Computed properties of Cs2Na2SIBr (I4mm)

Cs2Na2SIBr was modelled from Cs2Rb2OBr2 (I4/mmm; itself a constructed crystal) by replacing 50% of the Br by I in an ordered pattern, then replacing Rb by Na, then replacing O by S.

The geometry is from r2SCAN (our DFT code, 500 eV cutoff) under symmetry constraints. Single-point runs followed with the hybrid HSE06 (VASP). Values from PBEsol (our DFT code) follow a separate relaxation.

Computing times, on virtual CPUs of a shared Intel Xeon server
Method | k-points | One run
r2SCAN (our DFT code) | 5×5×5 | 1.8 min on 1 CPU
PBEsol (our DFT code) | 5×5×5 | 64 s on 1 CPU
PBEsol0 (VASP) | 3×3×3 | not given
HSE06 (VASP) | 3×3×3 | not given
One run is the wall time to compute the 7-atom cell from scratch, at fixed geometry with those k-points, plus any analysis of its bands, orbitals and charges, which differs between methods.

Spin-orbit coupling is left out of the properties listed below, though the crystal holds I. The formation energy's elemental references include the Br2 molecule, the I2 molecule and the S8 molecule.

The crystal is tetragonal (I4mm). Its primitive cell in POSCAR format:
Cs2Na2SIBr
1.0
0 -5.3177 0
-5.3177 0 0
2.6589 -2.6589 -9.9171
S I Br Na Cs
1 1 1 2 2
Direct
0.9989 0.0011 0.0022
0.3716 0.6284 0.2568
0.6414 0.3586 0.7172
0.497 0.003 0.006
0.997 0.503 0.006
0.1653 0.8347 0.6693
0.8288 0.1712 0.3424

Property | Method and value
Band gap (eV) | r2SCAN gives 2.71, HSE06 gives 3.22, PBEsol gives 2.24
Formation energy (eV/atom) | r2SCAN gives −1.595, PBEsol gives −1.407
Volume per atom (Å³) | r2SCAN gives 40.06, PBEsol gives 38.58
Bulk modulus (GPa) | PBEsol gives 11
Harmonic-mean electron mass (m_e) | r2SCAN gives 0.352, PBEsol gives 0.321
Mean electronic permittivity | r2SCAN gives 2.85, PBEsol gives 3.14

In r2SCAN the gap is nearly direct; the valence edge is mainly S p; the conduction edge is mainly Cs s.

At 0 K, r2SCAN finds a vibration that is very soft or unstable.